Relaxed structures: amorphous Si80P13Ge7 oxide

A learned potential made each cell by melting and quenching, and DFT then relaxed it at 0 K.

A cell of the glass, with its volume free (Ge2O66P4Si26), relaxed in r2SCAN+rVV10:
98
Lattice="11.499 0 0 0 11.499 0 0 0 11.499" pbc="T T T"
O 4.984 7.717 0.058
Si 3.358 7.77 0.163
O 7.496 8.354 0.251
O 1.364 10.437 0.416
O 2.765 6.334 0.5
O 10.715 1.449 0.598
O 5.824 10.127 0.949
Si 6.056 8.541 0.985
Si 2.866 10.428 1.03
Ge 2.597 4.758 1.158
O 9.653 6.663 1.296
Si 5.293 2.951 1.405
Si 8.325 5.735 1.4
O 3.198 8.87 1.369
O 4.194 4.137 1.458
O 8.617 4.171 1.552
O 4.579 1.581 1.902
Si 10.51 1.966 2.101
O 11.006 3.534 2.189
O 8.923 1.815 2.449
O 2.973 11.171 2.441
O 6.457 3.12 2.519
O 5.979 8.126 2.528
O 1.649 5.004 2.607
Si 8.052 3.161 2.676
O 7.528 6.124 2.744
Si 3.646 0.98 3.078
O 11.42 1.169 3.174
Si 0.289 4.448 3.282
O 2.44 2.003 3.417
Si 6.602 7.136 3.601
O 9.517 8.985 3.696
O 10.927 5.63 4
Si 1.005 1.869 4.155
O 8.388 3.617 4.175
O 5.443 6.187 4.287
O 4.367 0.631 4.49
O 0.599 3.407 4.496
O 7.539 7.772 4.769
P 8.939 8.476 4.923
O 4.999 8.804 4.96
O 1.056 1.066 5.545
O 4.749 4.029 5.463
P 5.508 5.265 5.54
Si 10.521 5.922 5.551
Si 8.2 4.038 5.695
O 9.808 7.389 5.678
O 7.029 5.155 5.826
O 8.619 9.549 6.017
Si 4.39 0.561 6.101
O 9.535 4.791 6.157
P 4.681 9.078 6.349
O 0.291 5.883 6.541
O 5.814 1.047 6.632
O 7.834 2.814 6.629
O 4.106 10.499 6.612
O 5.161 6.22 6.769
O 3.259 1.399 6.877
Si 1.659 1.579 6.962
O 2.816 5.678 6.977
O 3.572 8.091 6.971
O 1.326 3.143 7.184
O 8.186 0.401 7.315
O 5.887 8.919 7.322
Si 7.116 1.6 7.39
Si 8.818 10.425 7.375
Ge 1.331 4.845 7.45
P 3.868 6.628 7.581
O 10.4 10.573 7.596
O 1.02 0.657 8.113
O 8.029 9.686 8.583
Si 11.347 11.231 8.732
Si 6.581 8.993 8.796
O 6.724 2.151 8.865
O 4.05 6.638 9.018
O 1.139 5.008 9.144
O 6.904 7.495 9.326
O 0.478 9.975 9.509
O 10.397 0.667 9.646
O 5.599 9.842 9.754
O 10.939 3.214 10.17
O 9.381 7.196 10.256
Si 6.938 1.981 10.467
Si 0.528 4.372 10.502
O 2.4 8.43 10.499
Si 7.8 7.2 10.636
Si 10.127 1.89 10.658
O 8.526 2.164 10.746
O 6.41 0.51 10.822
Si 1.026 9.264 10.838
Si 5.387 10.813 11.054
O 11.341 5.621 11.23
O 3.807 11.086 11.328
O 6.005 2.916 11.429
Si 10.495 6.967 11.435
O 1.719 3.802 11.47
O 7.494 5.841 11.484
O 11.44 8.257 11.488

A cell of the glass, with its volume free (Ge2O66P4Si26), relaxed in r2SCAN+rVV10:
98
Lattice="11.2664 0 0 0 11.2664 0 0 0 11.2664" pbc="T T T"
O 7.07 6.809 0.048
O 9.356 8.799 0.214
O 7.628 4.507 0.303
O 2.301 9.011 0.266
O 5.046 9.038 0.306
O 1.28 0.8 0.472
O 7.984 10.999 0.575
Si 10.956 0.942 0.724
O 9.44 6.249 0.696
Si 7.159 3.027 0.844
O 2.271 5.269 0.891
P 7.926 5.891 1.017
Si 3.665 9.524 0.976
O 3.669 11.134 1.005
Si 9.066 9.993 1.251
O 3.219 2.414 1.366
Si 2.549 0.944 1.452
O 10.444 10.843 1.457
O 5.737 3.032 1.587
O 10.811 2.244 1.671
O 8.231 2.563 1.917
Si 4.351 2.986 2.39
O 7.597 5.949 2.428
Si 2.466 5.198 2.491
O 3.603 8.919 2.463
O 8.522 9.402 2.646
Si 9.608 2.573 2.708
O 3.882 4.476 2.839
O 2.227 0.667 3.042
O 2.362 6.685 3.107
O 1.28 4.346 3.151
O 9.952 3.988 3.406
Si 2.596 8.211 3.48
O 1.219 9.085 3.625
O 9.535 1.325 3.695
O 4.348 1.994 3.718
Si 0.071 4.247 4.2
Si 8.704 9.138 4.227
Si 3.263 0.892 4.278
O 10.253 8.606 4.477
O 3.973 10.71 4.631
O 7.299 2.734 4.812
O 11.18 10.899 4.793
O 7.718 8.083 4.859
O 3.353 8.282 4.917
P 0.284 9.371 4.878
Si 9.738 0.446 4.992
O 8.624 10.553 5.049
O 0.317 2.931 5.133
O 0.013 5.525 5.194
O 5.637 9.101 5.381
P 4.205 9.438 5.482
O 2.544 1.275 5.645
P 6.344 2.873 5.898
O 0.898 9.005 6.146
O 9.743 1.421 6.287
O 6.105 4.336 6.305
Si 6.887 8.104 6.288
O 5.732 6.932 6.537
O 5.6 1.855 6.624
Si 10.858 2.572 6.557
Si 11.224 5.384 6.822
O 3.683 9.614 6.898
O 10.346 4.009 7.145
O 8.055 7.175 7.142
Si 2.269 1.593 7.208
Si 5.584 5.543 7.317
O 7.014 9.474 7.251
O 1.444 5.099 7.392
O 10.643 6.742 7.439
O 0.705 1.886 7.492
O 3.064 2.946 7.54
O 4.017 5.346 7.634
Si 9.329 7.474 8.038
Si 2.755 4.437 8.052
O 2.656 0.355 8.157
O 9.357 9.104 8.328
Si 3.129 10.107 8.356
Si 7.92 9.881 8.514
O 6.414 5.29 8.714
O 8.192 0.193 8.847
O 1.974 9.139 8.961
O 4.44 10.108 9.3
O 5.247 7.615 9.379
O 9.207 6.881 9.547
O 2.59 4.339 9.667
O 7.032 9.441 9.823
Si 5.478 9.088 10.009
Ge 5.913 6.188 10.126
O 2.634 6.866 10.087
Si 1.731 8.183 10.263
Ge 8.35 0.795 10.482
O 10.068 1.181 10.643
O 0.227 7.671 10.591
Si 3.031 5.45 10.749
O 7.233 2.113 10.768
Si 9.914 7.423 10.884
O 4.641 5.379 11.012

A cell of the glass, with its volume free (Ge2O66P4Si26), relaxed in r2SCAN+rVV10:
98
Lattice="11.388 0 0 0 11.388 0 0 0 11.388" pbc="T T T"
Si 4.332 4.449 0.034
O 4.42 9.254 0.083
Si 9.189 10.353 0.556
O 10.776 10.328 0.758
O 4.177 3.035 0.887
O 1.641 0.145 0.954
O 8.644 0.428 0.963
O 9.075 3.041 0.954
Ge 7.397 7.983 1.099
O 4.85 5.213 1.426
O 8.12 6.454 1.512
O 8.529 9.232 1.535
P 4.528 9 1.655
Si 0.686 10.466 1.715
O 1.298 8.986 1.805
Si 8.966 1.729 1.875
O 3.58 7.767 1.886
O 5.915 8.347 1.939
Si 4.459 3.839 2.313
O 4.224 10.19 2.428
O 10.399 1.657 2.591
O 1.388 6.497 2.693
Si 2.152 7.923 2.657
O 7.79 1.942 2.938
Si 8.669 5.923 2.951
O 10.263 5.776 3.059
O 3.131 3.886 3.227
O 0.365 10.976 3.216
O 5.643 3.364 3.264
O 7.957 4.57 3.363
Si 0.002 1.089 3.721
Si 7.171 3.202 3.748
O 1.338 1.972 3.782
Si 0.325 5.9 3.783
O 8.185 7.15 3.959
O 2.478 8.438 4.153
Si 2.02 3.35 4.277
O 0.828 4.459 4.311
O 0.188 6.993 4.988
O 10.606 1.07 5.127
O 9.53 8.84 5.157
O 7.362 2.961 5.298
P 8.213 7.895 5.293
Ge 1.641 7.902 5.575
O 7.048 8.671 5.646
O 2.673 3.032 5.726
O 0.514 9.461 5.776
O 2.398 6.325 6.04
O 5.23 2.22 6.147
O 8.67 6.816 6.345
P 10.492 9.363 6.278
Si 9.969 0.967 6.602
Si 6.91 2.112 6.647
Si 3.985 3.026 6.692
O 4.97 9.711 6.824
O 9.892 10.657 6.806
O 8.63 1.724 6.906
O 4.335 4.626 6.861
O 2.614 8.8 6.926
O 6.652 0.459 6.972
O 4.613 7.257 7.041
Si 3.536 5.971 7.116
O 10.507 8.31 7.414
P 4.052 8.648 7.399
O 11.09 1.381 7.686
Si 9.44 7.091 7.763
Si 5.863 10.756 7.779
O 6.741 3.201 7.933
O 3.609 2.431 8.186
O 10.195 5.753 8.173
O 2.937 6.039 8.598
O 6.813 9.812 8.698
O 4.637 11.363 8.65
O 8.486 7.757 8.844
O 0.304 3.604 8.943
O 4.094 8.757 8.936
Si 11.179 2.054 9.139
Si 4.265 1.411 9.279
Si 11 5.008 9.387
Si 6.322 3.346 9.479
Si 7.758 8.954 9.668
O 5.66 1.934 9.906
O 9.748 2.181 9.905
O 0.691 6.051 9.922
O 0.713 1.086 10.034
O 5.226 4.448 10.059
Si 2.282 6.173 10.052
O 2.221 10.218 10.166
O 7.608 3.701 10.346
Si 3.274 9.017 10.337
O 8.813 9.953 10.406
O 3.236 1.208 10.485
O 9.967 4.726 10.583
O 2.52 7.647 10.65
Si 1.932 0.332 10.767
Si 9.095 3.382 10.788
O 6.955 8.119 10.809
O 2.881 5.041 11.014

A cell of the glass, with its volume free (Ge3O66P4Si25), relaxed in r2SCAN+rVV10:
98
Lattice="11.4766 0 0 0 11.4766 0 0 0 11.4766" pbc="T T T"
Si 5.662 0.423 0.036
O 5.946 6.157 0.299
O 4.493 10.781 0.3
O 0.04 0.239 0.51
O 2.517 0.932 0.846
Si 1.017 1.525 0.759
Si 2.959 10.832 0.795
P 6.814 4.941 1.057
O 0.166 4.869 1.162
P 0.685 6.361 1.246
O 5.905 3.802 1.286
O 6.17 0.94 1.47
O 11.243 7.349 1.767
O 0.726 2.367 2.095
O 7.674 5.567 2.065
O 2.004 6.2 2.097
O 2.764 10.149 2.267
Si 0.021 3.78 2.408
O 9.966 3.463 2.689
Si 6.386 1.434 2.974
O 7.619 2.458 3.128
O 4.946 1.877 3.604
O 0.767 4.458 3.665
Si 1.788 5.707 3.66
Si 8.931 3.03 3.829
Si 2.747 10.25 3.884
O 6.886 0.202 3.963
O 3.207 5.214 4.163
O 2.843 0.336 4.297
O 6.027 4.846 4.348
O 1.096 6.871 4.513
O 4.037 9.501 4.544
O 1.437 9.517 4.565
Si 4.064 1.274 4.821
O 8.586 4.296 4.782
O 9.622 1.944 4.887
Ge 4.629 5.527 5.069
O 5.059 7.192 5.128
Si 1.35 8.151 5.447
Si 7.141 4.484 5.452
Si 6.589 11.416 5.525
O 3.388 2.479 5.652
Si 4.226 8.42 5.741
O 5.037 0.394 5.792
O 6.938 9.882 5.888
O 6.584 3.072 6.061
O 2.763 7.911 6.193
O 11.142 3.445 6.301
Si 10.026 2.194 6.432
O 7.449 0.754 6.652
O 4.358 4.79 6.656
O 7.206 5.512 6.679
O 0.288 8.08 6.674
Si 3.478 3.459 6.917
O 1.951 4.139 6.965
O 4.947 8.872 7.1
Si 7.299 2.247 7.247
O 10.613 0.922 7.268
Si 6.53 9.162 7.284
O 8.833 2.798 7.362
P 0.503 4.137 7.387
O 7.493 7.893 7.539
O 0.003 5.577 7.572
Si 7.249 6.369 8.036
Si 0.198 7.196 8.017
O 3.911 2.619 8.221
O 6.518 2.447 8.632
O 0.342 3.243 8.59
O 6.607 10.134 8.559
Si 10.338 0.443 8.823
O 5.849 6.41 8.852
O 1.581 7.212 8.918
O 10.451 7.752 8.858
O 8.42 5.755 8.965
O 8.984 11.079 8.981
Si 5.082 2.672 9.387
O 0.126 11.065 9.406
O 1.949 4.837 9.736
Si 7.711 10.38 9.702
O 10.115 1.749 9.759
Si 11.065 3.017 10.031
O 4.878 4.112 10.041
P 2.116 6.25 10.05
O 10.209 4.325 10.3
Ge 5.117 5.791 10.305
O 8.23 8.964 10.305
O 3.556 6.703 10.365
Ge 9.768 8.171 10.439
O 4.996 1.515 10.503
Si 8.927 5.31 10.453
O 6.987 11.264 10.827
Si 0.378 10.502 10.935
O 0.757 2.586 11.036
O 7.753 4.535 11.222
O 9.482 6.646 11.193
O 10.885 9.25 11.197
O 1.94 10.11 11.207
O 1.216 6.728 11.274

A cell of the glass, with its volume free (Ge2O66P4Si26), relaxed in r2SCAN+rVV10:
98
Lattice="11.1422 0 0 0 11.1422 0 0 0 11.1422" pbc="T T T"
P 3.159 6.848 0.005
O 1.691 1.345 0.073
O 7.896 5.284 0.075
O 0.299 8.709 0.174
O 4.142 0.548 0.271
Si 7.742 1.773 0.41
O 2.558 5.427 0.37
O 6.73 0.53 0.463
O 9.254 1.192 0.535
O 4.651 6.802 0.474
O 5.364 9.392 0.593
O 0.401 3.859 0.717
Si 8.339 6.738 0.665
Si 2.8 0.672 1.121
O 2.56 7.803 1.102
O 7.023 7.495 1.243
Si 5.478 7.95 1.34
Si 1.426 8.952 1.304
O 2.173 10.378 1.478
O 7.564 2.87 1.602
Si 9.976 0.868 1.942
O 9.372 6.562 1.899
O 10.219 10.452 2.049
O 0.194 1.79 2.082
P 0.292 3.359 2.178
O 3.226 1.561 2.414
O 9.974 3.81 2.563
Si 8.592 2.975 2.841
O 4.86 7.959 2.848
O 0.799 8.744 2.79
O 1.37 3.809 3.036
O 9.037 1.44 3.138
Si 10.754 9.682 3.387
Ge 9.667 6.957 3.56
O 5.651 2.267 3.717
Si 4.089 1.778 3.788
O 9.634 8.668 3.935
O 0.05 6.25 3.963
O 7.869 3.637 4.072
O 2.605 7.061 4.162
Si 4.117 7.64 4.281
O 0.067 10.876 4.352
O 4.221 0.325 4.476
O 8.382 6.297 4.521
O 3.425 2.914 4.717
Si 6.643 2.918 4.825
Si 1.346 6.373 4.927
O 4.935 6.469 5.032
O 4.115 8.978 5.198
O 1.085 2.039 5.277
O 1.664 4.858 5.391
Si 2.094 3.314 5.544
Si 0.836 0.452 5.572
Si 3.713 10.476 5.646
O 8.731 10.913 5.605
O 5.966 4.084 5.655
O 2.132 10.675 5.772
O 7.303 1.857 5.866
Si 8.435 6.156 6.133
Si 5.587 5.57 6.176
O 0.943 7.32 6.224
P 7.982 0.606 6.52
O 8.975 4.666 6.56
O 6.93 6.327 6.683
O 9.466 7.241 6.76
O 0.028 0.374 6.963
O 2.511 3.31 7.126
O 4.299 10.931 7.08
O 6.823 11.046 7.256
O 4.604 5.135 7.389
Si 10.97 7.075 7.385
O 10.709 2.915 7.605
O 8.809 1.179 7.762
Si 10.005 4.356 7.776
O 11.129 5.503 7.775
O 5.456 2.074 7.942
Si 5.454 0.442 7.98
Si 10.42 1.366 7.956
Ge 5.166 3.778 8.382
Si 2.428 3.175 8.708
O 11.018 7.955 8.746
O 2.168 1.561 8.827
O 6.531 4.608 9.055
O 9.21 4.416 9.175
O 5.505 10.878 9.427
O 10.996 1.051 9.474
O 3.819 3.548 9.455
O 1.329 4.019 9.526
O 1.698 10.403 9.742
P 1.363 0.67 9.815
O 2.912 7.218 9.762
Si 7.816 4.268 9.959
O 7.613 2.677 10.239
Si 10.75 7.639 10.318
O 0.175 6.154 10.659
O 9.143 7.573 10.655
Si 1.138 4.903 10.854
Si 5.45 10.854 11.036
